Relaxed structures from a DFT study of Ti vacancy in Ti5Si3 (P63/mcm)

They can include metastable forms and reference structures, such as a clean host or a free molecule. Learned potentials proposed many of the starting structures, and made any amorphous part.

A periodic cell (Si54Ti89), relaxed in r2SCAN:
143
Lattice="0 -12.8936 0 11.1662 -6.4468 0 0 0 15.3351" pbc="T T T"
Ti 3.728 -10.746 0
Ti 11.164 -10.739 0
Ti 0 -8.595 0.001
Ti 7.44 -4.302 0
Ti 3.722 -2.149 0
Ti 7.444 -8.596 0.134
Si 9.705 -16.812 1.28
Si 5.988 -15.415 1.281
Ti 8.376 -14.498 1.276
Si 2.912 -12.894 1.281
Ti 5.581 -12.884 1.28
Si 10.364 -12.892 1.28
Ti 0.923 -11.285 1.276
Ti 8.37 -11.302 1.269
Si 5.989 -10.348 1.324
Si 2.264 -8.976 1.28
Si 9.689 -8.979 1.324
Ti 4.637 -8.044 1.269
Ti 1.867 -6.451 1.276
Si 6.654 -6.459 1.324
Ti 9.325 -6.44 1.27
Ti 4.661 -4.838 1.28
Si 2.266 -3.925 1.28
Ti 0.923 -1.617 1.28
Ti 3.728 -10.741 2.556
Ti 11.16 -10.741 2.556
Ti 0 -8.596 2.557
Ti 7.444 -4.305 2.556
Ti 3.722 -2.149 2.555
Ti 10.227 -17.732 3.832
Si 8.9 -15.415 3.831
Ti 6.513 -14.497 3.836
Ti 1.855 -12.898 3.836
Si 4.524 -12.892 3.832
Ti 9.307 -12.884 3.832
Ti 6.518 -11.302 3.843
Si 1.456 -10.371 3.831
Si 8.899 -10.348 3.788
Si 5.199 -8.98 3.788
Ti 2.799 -8.064 3.832
Ti 10.251 -8.044 3.843
Si 8.234 -6.459 3.788
Si 0.81 -6.447 3.831
Ti 5.564 -6.44 3.842
Ti 2.799 -4.838 3.835
Si 5.184 -3.919 3.832
Si 1.458 -2.529 3.832
Ti 7.444 -8.596 4.978
Ti 3.724 -10.739 5.112
Ti 11.16 -10.745 5.112
Ti 0 -8.595 5.112
Ti 7.448 -4.302 5.112
Ti 3.722 -2.149 5.111
Si 9.708 -16.814 6.393
Si 5.986 -15.421 6.389
Ti 8.373 -14.502 6.389
Si 2.918 -12.892 6.389
Ti 5.589 -12.89 6.388
Si 10.361 -12.894 6.393
Ti 0.929 -11.285 6.389
Ti 8.382 -11.277 6.378
Si 6 -10.36 6.369
Si 2.263 -8.973 6.393
Si 9.694 -8.963 6.369
Ti 4.654 -8.067 6.378
Si 6.638 -6.463 6.369
Ti 1.864 -6.446 6.389
Ti 9.297 -6.443 6.379
Ti 4.653 -4.842 6.388
Si 2.262 -3.92 6.389
Ti 0.924 -1.608 6.388
Ti 3.731 -10.741 7.664
Ti 11.159 -10.738 7.664
Ti 0 -8.595 7.667
Ti 7.444 -8.595 7.651
Ti 7.442 -4.307 7.664
Ti 3.722 -2.149 7.668
Ti 10.238 -17.732 8.946
Si 8.901 -15.424 8.943
Ti 6.513 -14.509 8.945
Ti 1.864 -12.892 8.945
Si 4.53 -12.893 8.945
Ti 9.3 -12.894 8.946
Ti 6.513 -11.278 8.937
Si 1.463 -10.366 8.943
Si 8.897 -10.364 8.944
Si 5.186 -8.969 8.943
Ti 2.794 -8.054 8.946
Ti 10.233 -8.061 8.937
Si 8.249 -6.454 8.944
Si 0.802 -6.443 8.943
Ti 5.587 -6.448 8.937
Ti 2.789 -4.833 8.945
Si 5.18 -3.923 8.945
Si 1.457 -2.524 8.945
Ti 3.728 -10.741 10.223
Ti 11.16 -10.741 10.223
Ti 0 -8.595 10.223
Ti 7.444 -8.595 10.223
Ti 7.444 -4.304 10.223
Ti 3.722 -2.149 10.224
Si 9.709 -16.817 11.502
Si 5.987 -15.424 11.504
Ti 8.375 -14.509 11.502
Si 2.92 -12.89 11.504
Ti 5.588 -12.894 11.501
Si 10.358 -12.893 11.502
Ti 0.933 -11.28 11.502
Ti 8.376 -11.278 11.51
Si 5.992 -10.364 11.504
Si 2.265 -8.971 11.502
Si 9.702 -8.969 11.503
Ti 4.656 -8.061 11.509
Si 6.639 -6.453 11.503
Ti 1.858 -6.445 11.502
Ti 9.301 -6.448 11.51
Ti 4.65 -4.839 11.501
Si 2.259 -3.919 11.504
Ti 0.928 -1.607 11.501
Ti 3.729 -10.738 12.783
Ti 11.157 -10.741 12.783
Ti 0 -8.595 12.779
Ti 7.444 -8.595 12.796
Ti 7.446 -4.307 12.783
Ti 3.722 -2.149 12.78
Ti 10.235 -17.735 14.059
Si 8.903 -15.421 14.058
Ti 6.516 -14.502 14.059
Ti 1.858 -12.893 14.058
Si 4.527 -12.894 14.054
Ti 9.299 -12.89 14.059
Ti 6.507 -11.277 14.069
Si 1.46 -10.367 14.058
Si 8.888 -10.36 14.078
Si 5.194 -8.964 14.078
Ti 2.798 -8.055 14.059
Ti 10.235 -8.067 14.069
Si 8.25 -6.463 14.078
Si 0.804 -6.446 14.058
Ti 5.591 -6.443 14.068
Ti 2.793 -4.838 14.058
Si 5.18 -3.92 14.054
Si 1.459 -2.526 14.054

A periodic cell (Si54Ti89), relaxed in r2SCAN:
143
Lattice="0 -12.8936 0 11.1662 -6.4468 0 0 0 15.3351" pbc="T T T"
Ti 7.443 -17.188 0.004
Ti 3.716 -10.742 0.002
Ti 7.443 -8.599 0.004
Ti 3.716 -2.152 0.002
Ti 8.358 -14.483 1.249
Si 10.371 -12.894 1.165
Ti 8.358 -11.305 1.249
Si 9.71 -16.806 1.269
Si 5.98 -15.418 1.284
Si 2.91 -12.894 1.284
Ti 5.571 -12.894 1.278
Ti 0.927 -11.28 1.272
Si 5.98 -10.37 1.284
Si 2.264 -8.967 1.286
Si 9.71 -8.982 1.269
Ti 4.657 -8.058 1.278
Ti 1.862 -6.447 1.294
Si 6.649 -6.447 1.294
Ti 9.313 -6.447 1.286
Ti 4.657 -4.836 1.278
Si 2.264 -3.927 1.286
Ti 0.927 -1.614 1.272
Ti 11.157 -14.989 2.539
Ti 11.157 -10.798 2.539
Ti 7.465 -17.166 2.561
Ti 3.714 -10.744 2.558
Ti 7.465 -8.621 2.561
Ti 3.714 -2.15 2.558
Ti 10.221 -17.709 3.833
Si 8.923 -15.334 3.834
Ti 6.499 -14.479 3.834
Ti 1.824 -12.894 3.833
Si 4.495 -12.894 3.834
Ti 6.499 -11.308 3.834
Si 8.923 -10.454 3.833
Si 1.441 -10.345 3.833
Si 5.197 -8.987 3.833
Ti 2.817 -8.061 3.833
Ti 10.221 -8.078 3.833
Si 0.878 -6.447 3.833
Ti 5.585 -6.447 3.833
Si 8.247 -6.447 3.833
Ti 2.818 -4.833 3.833
Si 5.197 -3.907 3.833
Si 1.441 -2.549 3.833
Ti 7.465 -17.166 5.106
Ti 11.157 -14.989 5.128
Ti 11.157 -10.798 5.128
Ti 3.714 -10.744 5.109
Ti 7.465 -8.621 5.106
Ti 3.714 -2.15 5.109
Si 9.71 -16.806 6.398
Si 5.98 -15.418 6.383
Ti 8.358 -14.482 6.419
Si 2.91 -12.894 6.383
Ti 5.571 -12.894 6.389
Ti 0.927 -11.28 6.394
Ti 8.358 -11.305 6.418
Si 5.98 -10.37 6.383
Si 2.264 -8.967 6.382
Si 9.71 -8.982 6.398
Ti 4.657 -8.057 6.388
Ti 1.862 -6.447 6.374
Si 6.649 -6.447 6.373
Ti 9.313 -6.447 6.38
Ti 4.657 -4.836 6.388
Si 2.264 -3.927 6.382
Ti 0.927 -1.614 6.395
Si 10.371 -12.894 6.502
Ti 7.443 -17.188 7.662
Ti 3.716 -10.742 7.665
Ti 0.01 -8.617 7.68
Ti 7.443 -8.599 7.662
Ti 0.01 -4.277 7.68
Ti 3.717 -2.152 7.665
Ti 10.239 -17.734 8.947
Si 8.903 -15.422 8.947
Ti 6.513 -14.505 8.946
Ti 1.863 -12.894 8.943
Si 4.527 -12.894 8.942
Ti 6.513 -11.282 8.946
Si 8.903 -10.366 8.947
Si 5.181 -8.973 8.943
Ti 2.79 -8.054 8.949
Ti 10.239 -8.054 8.948
Si 0.789 -6.447 8.922
Ti 5.585 -6.447 8.937
Si 8.249 -6.447 8.94
Ti 2.79 -4.84 8.949
Si 5.181 -3.921 8.943
Ti 9.3 -12.894 8.995
Si 1.462 -10.372 8.957
Si 1.462 -2.522 8.957
Ti 3.726 -15.043 10.223
Ti 3.726 -10.745 10.223
Ti 0.002 -8.595 10.228
Ti 7.445 -8.593 10.222
Ti 0.002 -4.299 10.228
Ti 7.445 -4.301 10.222
Si 9.709 -16.817 11.501
Si 5.988 -15.422 11.501
Ti 8.377 -14.508 11.501
Si 2.922 -12.894 11.501
Ti 5.588 -12.894 11.501
Si 10.363 -12.894 11.501
Ti 0.933 -11.286 11.501
Ti 8.377 -11.28 11.501
Si 5.988 -10.366 11.501
Si 2.266 -8.974 11.501
Si 9.709 -8.97 11.501
Ti 4.653 -8.059 11.501
Ti 1.866 -6.447 11.501
Si 6.638 -6.447 11.501
Ti 9.303 -6.447 11.501
Ti 4.653 -4.835 11.501
Si 2.266 -3.92 11.501
Ti 0.933 -1.608 11.501
Ti 3.726 -15.042 12.779
Ti 3.726 -10.745 12.779
Ti 0.002 -8.595 12.774
Ti 7.445 -8.593 12.78
Ti 0.002 -4.299 12.774
Ti 7.446 -4.301 12.78
Ti 9.3 -12.894 14.007
Si 1.462 -10.372 14.044
Si 1.462 -2.522 14.044
Ti 10.239 -17.734 14.054
Si 8.903 -15.422 14.055
Ti 6.513 -14.505 14.056
Ti 1.863 -12.894 14.059
Si 4.527 -12.894 14.06
Ti 6.513 -11.282 14.056
Si 8.903 -10.366 14.055
Si 5.18 -8.973 14.059
Ti 2.79 -8.054 14.053
Ti 10.239 -8.054 14.054
Si 0.789 -6.447 14.08
Ti 5.585 -6.447 14.065
Si 8.249 -6.447 14.062
Ti 2.79 -4.84 14.053
Si 5.18 -3.922 14.059
Ti 0.01 -8.617 15.322
Ti 0.01 -4.277 15.322
